Relaxed structures from a DFT study of interstitial Zn at the Ga core of the 30° Shockley partial in GaAs (F-43m)

They can include metastable forms and reference structures, such as a clean host or a free molecule. Learned potentials proposed many of the starting structures, and made any amorphous part.

The defect in the dipole's cell (As288Ga288Zn, charge +1, net moment 1 μB), relaxed in r2SCAN:
577
Lattice="21.4436 -19.6645 0.9696 20.3312 19.6645 -0.8532 0 0 16.0337" pbc="T T T"
As 12.497 9.408 -0.366
Ga 28.722 10.224 -0.285
As 17.196 6.131 -0.187
As 24.149 6.124 -0.154
Ga 19.515 6.942 -0.154
Ga 26.452 6.941 -0.206
As 19.488 9.394 -0.165
As 26.425 9.39 -0.209
Ga 14.832 10.219 -0.236
Ga 21.804 10.208 -0.159
As 14.856 12.678 -0.209
Ga 17.26 3.681 -0.122
Ga 24.209 3.674 -0.101
As 21.806 12.662 -0.122
Ga 17.186 13.488 -0.132
Ga 24.114 13.477 -0.15
As 24.139 15.931 -0.074
As 17.246 15.945 -0.042
Ga 19.577 16.773 -0.018
As 12.969 -0.457 0.14
Ga 15.214 0.414 0.05
Ga 26.841 -2.873 0.234
Ga 12.987 -2.918 0.287
As 31.628 -3.564 0.35
Ga 10.73 -6.305 0.471
Ga 31.628 -6.083 0.473
As 10.758 -3.896 0.477
As 8.393 -7.008 0.597
Ga 6.101 -2.902 0.721
Zn 34.051 -2.887 0.871
As 6.14 -0.428 0.86
Ga 3.903 0.443 0.968
As 41.225 -0.426 1.104
Ga 38.939 0.414 1.167
As 4.222 2.885 1.205
Ga 6.583 3.687 1.267
As 34.278 -0.406 1.365
As 6.639 6.145 1.368
Ga 34.502 3.763 1.51
As 34.533 6.2 1.543
Ga 8.984 6.93 1.554
Ga 11.332 10.261 1.609
As 11.427 2.809 1.681
As 32.2 3.011 1.681
As 13.69 6.131 1.717
Ga 29.908 6.997 1.674
As 29.893 9.434 1.696
As 9.582 -0.622 1.764
Ga 13.742 3.675 1.794
Ga 27.668 3.686 1.844
As 27.621 6.138 1.789
Ga 16.018 6.945 1.801
As 16.002 9.4 1.781
As 22.961 9.39 1.841
Ga 18.326 10.213 1.836
Ga 25.269 10.203 1.804
As 25.263 12.653 1.836
As 30.092 -0.41 1.926
As 18.432 2.856 1.906
As 25.377 2.857 1.906
Ga 20.741 3.672 1.916
As 20.678 6.123 1.859
Ga 22.988 6.939 1.851
As 18.341 12.669 1.874
Ga 20.66 13.486 1.893
As 23.212 -0.423 2.045
Ga 25.504 0.407 2.009
As 20.711 15.942 1.977
Ga 23.026 16.773 1.959
As 16.277 -0.416 2.111
Ga 11.765 0.396 2.074
Ga 18.574 0.408 2.066
As 18.733 -16.786 2.215
Ga 21.048 -15.956 2.179
As 21.038 -3.687 2.188
Ga 16.408 -2.868 2.215
Ga 23.348 -2.873 2.19
As 21.11 -13.501 2.253
Ga 16.507 -12.66 2.315
Ga 23.431 -12.684 2.262
As 16.505 -10.214 2.337
As 23.451 -10.228 2.288
Ga 18.814 -9.402 2.291
Ga 25.776 -9.417 2.33
As 18.789 -6.951 2.273
As 25.768 -6.958 2.302
Ga 21.1 -6.139 2.255
As 14.116 -3.704 2.306
As 28.041 -3.68 2.278
Ga 30.37 -2.857 2.302
Ga 14.156 -6.157 2.352
Ga 28.094 -6.141 2.371
Ga 9.556 -3.01 2.408
As 30.453 -10.256 2.479
Ga 11.877 -9.438 2.469
As 11.862 -6.997 2.497
As 32.806 -6.922 2.524
Ga 32.242 0.701 2.479
Ga 7.234 -6.201 2.616
As 7.252 -3.757 2.671
Ga 7.494 0.414 2.747
Ga 35.156 -6.138 2.766
As 35.21 -3.693 2.849
Ga 37.542 -2.913 2.957
As 2.835 -0.426 2.977
Ga 0.553 0.421 3.039
As 37.803 -0.446 3.159
As 7.797 2.827 3.26
Ga 35.57 0.453 3.352
As 35.634 2.913 3.487
Ga 10.17 3.586 3.607
As 10.165 6.072 3.591
Ga 33.384 7 3.566
As 12.496 9.408 3.642
Ga 31.084 3.863 3.691
As 31.054 6.271 3.685
Ga 12.493 6.932 3.694
Ga 28.736 10.224 3.72
As 14.926 2.854 3.842
As 28.844 2.876 3.835
As 17.189 6.124 3.822
Ga 26.461 6.951 3.798
As 19.49 9.393 3.842
As 26.432 9.4 3.797
Ga 14.832 10.212 3.777
Ga 21.806 10.211 3.849
As 14.856 12.671 3.808
As 21.915 2.854 3.929
Ga 17.251 3.671 3.89
Ga 24.214 3.675 3.904
As 24.158 6.126 3.851
Ga 19.51 6.939 3.855
As 21.818 12.667 3.884
Ga 17.184 13.484 3.884
Ga 24.131 13.487 3.857
As 24.182 15.946 3.931
As 26.645 -0.422 4.039
Ga 22.056 0.404 4.039
Ga 28.926 0.407 3.977
As 17.252 15.942 3.984
Ga 19.574 16.77 4.002
As 19.765 -0.419 4.061
Ga 15.055 0.41 4.084
As 22.187 -16.782 4.177
Ga 24.517 -15.952 4.186
Ga 17.608 -15.94 4.24
As 17.576 -3.689 4.216
As 24.528 -3.691 4.216
Ga 19.876 -2.869 4.183
Ga 26.845 -2.871 4.248
As 12.732 -0.436 4.197
As 17.65 -13.488 4.304
As 24.587 -13.498 4.269
Ga 19.962 -12.673 4.267
Ga 26.919 -12.686 4.331
As 19.97 -10.22 4.293
As 26.952 -10.224 4.348
Ga 22.287 -9.408 4.289
As 15.328 -6.961 4.341
As 22.268 -6.954 4.268
Ga 17.632 -6.14 4.279
Ga 24.588 -6.146 4.291
Ga 12.939 -2.884 4.298
As 13.051 -10.234 4.441
Ga 15.352 -9.407 4.353
As 29.301 -6.935 4.401
As 31.67 -3.588 4.386
Ga 29.287 -9.41 4.455
Ga 10.671 -6.141 4.488
Ga 31.633 -6.074 4.49
As 10.637 -3.662 4.5
As 8.385 -6.994 4.605
Ga 6.17 -2.903 4.723
Ga 34.067 -2.881 4.841
As 6.415 -0.439 4.818
Ga 4.09 0.416 4.941
Ga 32.258 0.65 4.993
As 41.162 -0.428 5.135
Ga 38.881 0.42 5.213
As 4.25 2.873 5.204
As 34.381 -0.447 5.296
Ga 6.598 3.676 5.261
As 6.648 6.138 5.364
Ga 34.518 3.78 5.509
As 32.231 2.995 5.649
As 34.536 6.212 5.555
Ga 8.988 6.928 5.555
Ga 11.331 10.253 5.619
As 11.385 2.785 5.712
As 13.677 6.113 5.729
Ga 29.901 7.011 5.714
As 29.89 9.445 5.717
Ga 13.722 3.65 5.811
Ga 27.663 3.692 5.825
As 27.617 6.144 5.797
Ga 16.01 6.931 5.811
As 16.001 9.388 5.789
As 22.96 9.387 5.848
Ga 18.327 10.205 5.844
Ga 25.268 10.199 5.812
As 25.258 12.647 5.849
As 30.23 -0.37 5.947
As 18.437 2.856 5.911
As 25.374 2.857 5.913
Ga 20.745 3.672 5.921
As 20.68 6.123 5.864
Ga 22.99 6.937 5.854
As 18.347 12.661 5.88
Ga 20.666 13.484 5.898
Ga 18.59 0.408 6.036
Ga 25.49 0.406 6.032
As 20.726 15.94 5.981
Ga 23.039 16.779 5.955
As 16.3 -0.421 6.057
As 23.2 -0.423 6.065
As 18.725 -16.783 6.231
Ga 21.042 -15.952 6.193
As 21.038 -3.686 6.201
Ga 16.408 -2.873 6.207
Ga 23.348 -2.873 6.199
As 21.106 -13.497 6.264
Ga 16.512 -12.657 6.325
Ga 23.427 -12.676 6.272
As 23.453 -10.22 6.297
Ga 18.816 -9.401 6.303
Ga 25.779 -9.409 6.34
As 18.789 -6.95 6.287
As 25.776 -6.949 6.31
Ga 14.161 -6.16 6.346
Ga 21.1 -6.139 6.267
As 14.117 -3.709 6.284
As 28.074 -3.664 6.28
Ga 30.406 -2.814 6.31
Ga 11.625 0.384 6.271
As 16.506 -10.211 6.351
Ga 11.877 -9.44 6.445
As 11.865 -7.001 6.438
Ga 28.105 -6.129 6.377
As 30.453 -10.259 6.485
As 32.793 -6.934 6.538
Ga 7.229 -6.214 6.634
Ga 9.524 -3.009 6.625
As 7.227 -3.775 6.716
Ga 35.137 -6.156 6.772
As 35.181 -3.693 6.885
As 2.871 -0.418 6.918
Ga 7.351 0.434 6.948
Ga 37.534 -2.886 6.961
Ga 0.582 0.422 7.001
As 37.709 -0.421 7.205
As 9.516 -0.616 7.255
As 7.759 2.853 7.288
Ga 35.425 0.459 7.355
As 35.606 2.91 7.496
Ga 10.149 3.603 7.629
As 10.156 6.082 7.602
Ga 33.373 7.007 7.578
Ga 31.076 3.743 7.685
As 31.071 6.189 7.684
Ga 12.49 6.932 7.704
As 12.496 9.405 7.651
Ga 28.722 10.226 7.733
As 14.947 2.852 7.848
As 28.809 2.894 7.838
As 17.197 6.128 7.829
Ga 26.451 6.944 7.807
As 26.425 9.392 7.806
Ga 14.832 10.21 7.78
As 14.858 12.671 7.807
Ga 28.982 0.455 7.907
As 21.909 2.852 7.938
Ga 17.26 3.679 7.894
Ga 24.21 3.674 7.911
As 24.149 6.124 7.861
Ga 19.516 6.94 7.862
As 19.491 9.392 7.851
Ga 21.806 10.206 7.858
As 21.81 12.66 7.895
Ga 17.19 13.483 7.884
Ga 24.118 13.476 7.867
As 24.143 15.93 7.944
As 26.694 -0.413 8.027
Ga 22.022 0.401 8.049
As 17.255 15.941 7.976
Ga 19.586 16.775 8.001
As 19.723 -0.417 8.074
Ga 15.213 0.414 8.067
As 22.196 -16.783 8.178
Ga 24.526 -15.955 8.185
As 17.557 -3.685 8.225
As 24.538 -3.686 8.219
Ga 19.86 -2.867 8.189
Ga 26.857 -2.864 8.244
As 12.969 -0.457 8.157
Ga 17.59 -15.951 8.255
As 17.643 -13.496 8.316
As 24.59 -13.5 8.269
Ga 19.955 -12.679 8.278
Ga 26.924 -12.697 8.333
As 19.971 -10.224 8.302
Ga 22.287 -9.409 8.298
As 22.271 -6.954 8.276
Ga 17.619 -6.138 8.289
Ga 24.591 -6.142 8.297
Ga 12.987 -2.917 8.304
As 26.952 -10.233 8.355
Ga 15.339 -9.407 8.363
As 15.312 -6.957 8.353
As 29.294 -6.941 8.411
As 31.642 -3.593 8.409
As 13.028 -10.213 8.452
Ga 29.285 -9.416 8.463
Ga 10.73 -6.304 8.489
Ga 31.625 -6.08 8.505
As 10.758 -3.896 8.494
As 8.393 -7.007 8.614
Ga 6.104 -2.902 8.738
Ga 34.001 -2.832 8.877
As 6.141 -0.428 8.877
Ga 3.904 0.442 8.986
As 41.217 -0.424 9.122
Ga 38.927 0.413 9.191
As 4.222 2.884 9.223
As 34.176 -0.385 9.309
Ga 6.583 3.685 9.284
As 6.638 6.143 9.384
Ga 34.497 3.756 9.536
As 34.528 6.194 9.56
Ga 8.983 6.926 9.571
Ga 11.33 10.247 9.629
As 11.427 2.808 9.697
As 32.194 3.001 9.701
As 13.69 6.129 9.734
Ga 29.905 7.001 9.694
As 29.892 9.437 9.714
As 9.583 -0.623 9.781
Ga 13.743 3.674 9.811
As 27.616 6.147 9.803
Ga 16.019 6.94 9.817
As 16.005 9.394 9.795
Ga 25.269 10.203 9.821
As 18.432 2.855 9.923
As 25.372 2.859 9.92
Ga 20.741 3.671 9.931
Ga 27.659 3.697 9.855
As 20.679 6.122 9.875
Ga 22.989 6.938 9.867
As 22.962 9.389 9.858
Ga 18.329 10.209 9.852
As 18.345 12.665 9.888
As 25.264 12.653 9.853
Ga 20.663 13.485 9.909
As 30.042 -0.419 9.963
Ga 25.498 0.408 10.009
As 20.716 15.941 9.994
Ga 23.03 16.773 9.975
As 16.277 -0.416 10.127
As 23.206 -0.423 10.055
Ga 11.766 0.395 10.091
Ga 18.575 0.408 10.08
As 18.731 -16.789 10.234
Ga 21.046 -15.957 10.197
As 21.034 -3.688 10.2
Ga 16.407 -2.868 10.231
Ga 23.342 -2.875 10.196
As 21.107 -13.503 10.271
Ga 16.502 -12.666 10.334
Ga 23.429 -12.686 10.279
As 23.449 -10.23 10.305
Ga 18.812 -9.405 10.308
Ga 25.774 -9.419 10.346
As 18.787 -6.954 10.289
As 25.765 -6.961 10.318
Ga 21.098 -6.141 10.27
As 14.116 -3.704 10.323
As 28.045 -3.685 10.291
Ga 30.369 -2.844 10.339
Ga 32.174 0.646 10.314
As 16.502 -10.218 10.354
Ga 14.156 -6.157 10.37
Ga 28.09 -6.145 10.387
Ga 9.557 -3.01 10.426
As 30.45 -10.262 10.496
Ga 11.876 -9.436 10.489
As 11.861 -6.996 10.515
As 32.795 -6.94 10.545
Ga 7.235 -6.201 10.634
As 7.253 -3.757 10.689
Ga 35.14 -6.162 10.771
Ga 7.494 0.413 10.764
As 35.189 -3.701 10.856
Ga 37.548 -2.899 10.96
As 2.832 -0.426 10.993
Ga 0.549 0.42 11.056
As 37.777 -0.441 11.178
Ga 35.498 0.373 11.29
As 7.797 2.826 11.277
As 35.617 2.858 11.491
Ga 10.171 3.585 11.624
As 10.165 6.07 11.608
Ga 33.38 6.994 11.584
Ga 31.079 3.85 11.714
As 31.051 6.262 11.7
Ga 12.493 6.928 11.713
As 12.497 9.402 11.661
Ga 28.736 10.225 11.739
As 28.825 2.89 11.848
As 17.19 6.124 11.84
Ga 26.458 6.953 11.816
As 26.431 9.402 11.815
Ga 14.832 10.208 11.785
As 14.857 12.665 11.811
Ga 28.854 0.429 11.922
As 14.926 2.853 11.859
As 21.912 2.853 11.946
Ga 17.252 3.671 11.907
Ga 24.21 3.675 11.919
As 24.156 6.126 11.869
Ga 19.511 6.938 11.872
As 19.49 9.393 11.859
Ga 21.806 10.21 11.866
As 21.818 12.666 11.902
Ga 17.184 13.482 11.894
Ga 24.131 13.487 11.875
As 24.182 15.945 11.949
As 17.243 15.938 11.991
Ga 19.567 16.77 12.011
As 19.763 -0.42 12.076
As 26.6 -0.429 12.059
Ga 15.057 0.41 12.101
Ga 22.053 0.404 12.053
As 22.185 -16.784 12.194
Ga 24.515 -15.954 12.203
As 17.575 -3.691 12.232
As 24.509 -3.698 12.224
Ga 19.875 -2.871 12.197
Ga 26.818 -2.877 12.243
As 12.733 -0.436 12.214
Ga 17.584 -15.962 12.257
As 17.64 -13.505 12.321
As 24.585 -13.5 12.286
Ga 19.952 -12.684 12.284
Ga 26.917 -12.689 12.347
As 19.964 -10.228 12.309
Ga 22.281 -9.415 12.305
As 22.26 -6.96 12.284
Ga 24.579 -6.153 12.305
Ga 17.63 -6.142 12.295
Ga 12.94 -2.884 12.316
As 26.949 -10.228 12.365
Ga 15.35 -9.41 12.37
As 15.327 -6.964 12.358
As 29.296 -6.941 12.417
As 31.659 -3.593 12.411
As 13.05 -10.238 12.458
Ga 29.284 -9.415 12.472
Ga 10.671 -6.14 12.507
Ga 31.628 -6.081 12.511
As 10.638 -3.662 12.518
As 8.385 -6.993 12.623
Ga 6.17 -2.903 12.74
As 6.415 -0.439 12.835
Ga 32.23 0.645 12.836
Ga 34.058 -2.884 12.883
Ga 4.089 0.416 12.957
As 41.155 -0.428 13.148
Ga 38.871 0.414 13.227
As 4.249 2.872 13.221
As 34.353 -0.448 13.334
Ga 6.598 3.675 13.277
As 6.648 6.137 13.381
Ga 34.507 3.752 13.511
As 34.532 6.191 13.567
Ga 8.988 6.927 13.572
Ga 11.33 10.252 13.637
As 11.385 2.785 13.729
As 32.22 2.961 13.661
As 13.678 6.113 13.748
Ga 29.902 7.006 13.73
As 29.89 9.441 13.734
Ga 13.723 3.65 13.829
Ga 27.652 3.695 13.843
As 27.614 6.145 13.815
Ga 16.01 6.935 13.828
As 15.999 9.393 13.805
Ga 25.267 10.199 13.831
As 30.158 -0.389 13.923
As 18.437 2.856 13.929
As 25.365 2.858 13.932
Ga 20.745 3.672 13.94
As 20.68 6.123 13.882
Ga 22.99 6.937 13.873
As 22.959 9.387 13.867
Ga 18.325 10.207 13.86
As 25.257 12.647 13.867
As 18.343 12.663 13.896
Ga 20.662 13.485 13.913
As 20.718 15.941 13.994
Ga 23.033 16.779 13.97
As 16.301 -0.422 14.074
As 23.184 -0.426 14.086
Ga 18.591 0.407 14.054
Ga 25.466 0.408 14.053
As 18.719 -16.788 14.246
Ga 21.036 -15.956 14.208
As 21.033 -3.69 14.218
Ga 16.409 -2.873 14.225
Ga 23.341 -2.876 14.215
As 21.102 -13.501 14.28
Ga 16.505 -12.666 14.339
Ga 23.422 -12.681 14.288
As 23.446 -10.226 14.313
Ga 18.812 -9.406 14.32
As 18.785 -6.954 14.304
As 25.762 -6.961 14.325
Ga 21.096 -6.143 14.284
As 14.118 -3.71 14.301
As 28.01 -3.686 14.281
Ga 30.323 -2.87 14.307
Ga 11.625 0.384 14.287
As 16.503 -10.218 14.367
Ga 25.772 -9.418 14.356
Ga 14.161 -6.161 14.363
Ga 28.089 -6.148 14.39
As 30.452 -10.261 14.502
Ga 11.876 -9.442 14.462
As 11.865 -7.003 14.455
As 32.804 -6.936 14.548
Ga 9.523 -3.008 14.643
Ga 7.228 -6.214 14.652
As 7.226 -3.774 14.734
Ga 35.152 -6.145 14.772
As 35.17 -3.709 14.896
As 2.87 -0.418 14.933
Ga 37.508 -2.909 14.967
Ga 0.581 0.42 15.012
Ga 7.35 0.434 14.964
As 37.721 -0.438 15.223
As 9.516 -0.615 15.272
As 7.759 2.853 15.305
Ga 35.454 0.456 15.382
As 35.608 2.912 15.506
Ga 10.149 3.604 15.646
As 10.156 6.083 15.619
Ga 33.374 6.997 15.589
Ga 31.076 3.728 15.695
As 31.072 6.178 15.698
Ga 12.49 6.935 15.721
As 28.804 2.889 15.85
Ga 32.155 -0.696 15.873
Ga 28.938 0.447 15.924
As 14.948 2.852 15.866
As 26.666 -0.425 16.047
As 21.909 2.851 15.958
As 19.721 -0.417 16.095
Ga 22.02 0.4 16.075
As 22.194 -16.784 16.193
Ga 24.524 -15.956 16.201
As 17.559 -3.686 16.243
As 24.526 -3.692 16.239
Ga 19.862 -2.868 16.209
Ga 17.589 -15.948 16.27
As 17.643 -13.495 16.331
As 24.589 -13.501 16.285
Ga 19.955 -12.679 16.294
Ga 26.924 -12.698 16.349
As 19.969 -10.225 16.319
Ga 22.286 -9.411 16.316
As 22.268 -6.957 16.294
Ga 17.619 -6.139 16.306
Ga 24.587 -6.147 16.316
As 26.951 -10.233 16.371
Ga 15.338 -9.41 16.379
As 15.312 -6.959 16.369
As 29.291 -6.938 16.424
As 13.029 -10.22 16.467
Ga 29.285 -9.417 16.479
